Relaxed structures from a DFT study of WSi2 (I4/mmm); C11b structure, in tension along [001]

They can include metastable forms, forms that only their symmetry keeps from distorting, and reference structures, such as a clean host or a free molecule. Many lattices were held, and may come from another functional.

The crystal (WSi2), relaxed in r2SCAN with its tensile strain held at 1% and its other strains free:
{"group": "I4/mmm", "cell": {"a": 3.205, "c": 7.878}, "sites": [["Si", "4e", 0, 0, 0.3351], ["W", "2a", 0, 0, 0]]}

The crystal (WSi2), relaxed in r2SCAN with its tensile strain held at 2.5% and its other strains free:
{"group": "I4/mmm", "cell": {"a": 3.197, "c": 7.995}, "sites": [["Si", "4e", 0, 0, 0.3354], ["W", "2a", 0, 0, 0]]}

The crystal (WSi2), relaxed in r2SCAN with its tensile strain held at 5% and its other strains free:
{"group": "I4/mmm", "cell": {"a": 3.184, "c": 8.19}, "sites": [["Si", "4e", 0, 0, 0.3362], ["W", "2a", 0, 0, 0]]}

The crystal (WSi2), relaxed in r2SCAN with its tensile strain held at 7.5% and its other strains free:
{"group": "I4/mmm", "cell": {"a": 3.172, "c": 8.385}, "sites": [["Si", "4e", 0, 0, 0.3374], ["W", "2a", 0, 0, 0]]}

The crystal (WSi2), relaxed in r2SCAN with its tensile strain held at 10% and its other strains free:
{"group": "I4/mmm", "cell": {"a": 3.16, "c": 8.58}, "sites": [["Si", "4e", 0, 0, 0.3387], ["W", "2a", 0, 0, 0]]}

The crystal (WSi2), relaxed in r2SCAN with its tensile strain held at 12.5% and its other strains free:
{"group": "I4/mmm", "cell": {"a": 3.148, "c": 8.775}, "sites": [["Si", "4e", 0, 0, 0.3405], ["W", "2a", 0, 0, 0]]}

The crystal (WSi2), relaxed in r2SCAN with its tensile strain held at 15% and its other strains free:
{"group": "I4/mmm", "cell": {"a": 3.137, "c": 8.97}, "sites": [["Si", "4e", 0, 0, 0.343], ["W", "2a", 0, 0, 0]]}

The crystal (WSi2), relaxed in r2SCAN with its tensile strain held at 20% and its other strains free:
{"group": "I4/mmm", "cell": {"a": 3.122, "c": 9.36}, "sites": [["Si", "4e", 0, 0, 0.3488], ["W", "2a", 0, 0, 0]]}

The crystal (WSi2), relaxed in r2SCAN with its tensile strain held at 17.5% and its other strains free:
{"group": "I4/mmm", "cell": {"a": 3.128, "c": 9.165}, "sites": [["Si", "4e", 0, 0, 0.3456], ["W", "2a", 0, 0, 0]]}

The crystal (WSi2), relaxed in PBEsol with its tensile strain held at 1% and its other strains free:
{"group": "I4/mmm", "cell": {"a": 3.198, "c": 7.894}, "sites": [["Si", "4e", 0, 0, 0.3347], ["W", "2a", 0, 0, 0]]}

The crystal (WSi2), relaxed in PBEsol with its tensile strain held at 2.5% and its other strains free:
{"group": "I4/mmm", "cell": {"a": 3.189, "c": 8.012}, "sites": [["Si", "4e", 0, 0, 0.335], ["W", "2a", 0, 0, 0]]}

The crystal (WSi2), relaxed in PBEsol with its tensile strain held at 5% and its other strains free:
{"group": "I4/mmm", "cell": {"a": 3.176, "c": 8.207}, "sites": [["Si", "4e", 0, 0, 0.3357], ["W", "2a", 0, 0, 0]]}

The crystal (WSi2), relaxed in PBEsol with its tensile strain held at 7.5% and its other strains free:
{"group": "I4/mmm", "cell": {"a": 3.162, "c": 8.402}, "sites": [["Si", "4e", 0, 0, 0.3366], ["W", "2a", 0, 0, 0]]}

The crystal (WSi2), relaxed in PBEsol with its tensile strain held at 10% and its other strains free:
{"group": "I4/mmm", "cell": {"a": 3.15, "c": 8.598}, "sites": [["Si", "4e", 0, 0, 0.3379], ["W", "2a", 0, 0, 0]]}

The crystal (WSi2), relaxed in PBEsol with its tensile strain held at 12.5% and its other strains free:
{"group": "I4/mmm", "cell": {"a": 3.137, "c": 8.793}, "sites": [["Si", "4e", 0, 0, 0.34], ["W", "2a", 0, 0, 0]]}

The crystal (WSi2), relaxed in PBEsol with its tensile strain held at 15% and its other strains free:
{"group": "I4/mmm", "cell": {"a": 3.126, "c": 8.989}, "sites": [["Si", "4e", 0, 0, 0.3425], ["W", "2a", 0, 0, 0]]}

The crystal (WSi2), relaxed in PBEsol with its tensile strain held at 20% and its other strains free:
{"group": "I4/mmm", "cell": {"a": 3.102, "c": 9.38}, "sites": [["Si", "4e", 0, 0, 0.3466], ["W", "2a", 0, 0, 0]]}

The crystal (WSi2), relaxed in PBEsol with its tensile strain held at 22.5% and its other strains free:
{"group": "I4/mmm", "cell": {"a": 3.088, "c": 9.575}, "sites": [["Si", "4e", 0, 0, 0.3484], ["W", "2a", 0, 0, 0]]}

The crystal (WSi2), relaxed in PBEsol with its tensile strain held at 17.5% and its other strains free:
{"group": "I4/mmm", "cell": {"a": 3.113, "c": 9.184}, "sites": [["Si", "4e", 0, 0, 0.3441], ["W", "2a", 0, 0, 0]]}

The crystal (WSi2), relaxed in RPBE with its tensile strain held at 1% and its other strains free:
{"group": "I4/mmm", "cell": {"a": 3.235, "c": 7.969}, "sites": [["Si", "4e", 0, 0, 0.3347], ["W", "2a", 0, 0, 0]]}

The crystal (WSi2), relaxed in RPBE with its tensile strain held at 2.5% and its other strains free:
{"group": "I4/mmm", "cell": {"a": 3.227, "c": 8.087}, "sites": [["Si", "4e", 0, 0, 0.3349], ["W", "2a", 0, 0, 0]]}

The crystal (WSi2), relaxed in RPBE with its tensile strain held at 5% and its other strains free:
{"group": "I4/mmm", "cell": {"a": 3.214, "c": 8.284}, "sites": [["Si", "4e", 0, 0, 0.3356], ["W", "2a", 0, 0, 0]]}

The crystal (WSi2), relaxed in RPBE with its tensile strain held at 7.5% and its other strains free:
{"group": "I4/mmm", "cell": {"a": 3.201, "c": 8.482}, "sites": [["Si", "4e", 0, 0, 0.3365], ["W", "2a", 0, 0, 0]]}

The crystal (WSi2), relaxed in RPBE with its tensile strain held at 10% and its other strains free:
{"group": "I4/mmm", "cell": {"a": 3.188, "c": 8.679}, "sites": [["Si", "4e", 0, 0, 0.3379], ["W", "2a", 0, 0, 0]]}

The crystal (WSi2), relaxed in RPBE with its tensile strain held at 12.5% and its other strains free:
{"group": "I4/mmm", "cell": {"a": 3.176, "c": 8.876}, "sites": [["Si", "4e", 0, 0, 0.34], ["W", "2a", 0, 0, 0]]}

The crystal (WSi2), relaxed in RPBE with its tensile strain held at 15% and its other strains free:
{"group": "I4/mmm", "cell": {"a": 3.165, "c": 9.073}, "sites": [["Si", "4e", 0, 0, 0.3425], ["W", "2a", 0, 0, 0]]}

The crystal (WSi2), relaxed in RPBE with its tensile strain held at 20% and its other strains free:
{"group": "I4/mmm", "cell": {"a": 3.145, "c": 9.468}, "sites": [["Si", "4e", 0, 0, 0.347], ["W", "2a", 0, 0, 0]]}

The crystal (WSi2), relaxed in RPBE with its tensile strain held at 22.5% and its other strains free:
{"group": "I4/mmm", "cell": {"a": 3.131, "c": 9.665}, "sites": [["Si", "4e", 0, 0, 0.349], ["W", "2a", 0, 0, 0]]}

The crystal (WSi2), relaxed in RPBE with its tensile strain held at 17.5% and its other strains free:
{"group": "I4/mmm", "cell": {"a": 3.153, "c": 9.271}, "sites": [["Si", "4e", 0, 0, 0.3443], ["W", "2a", 0, 0, 0]]}
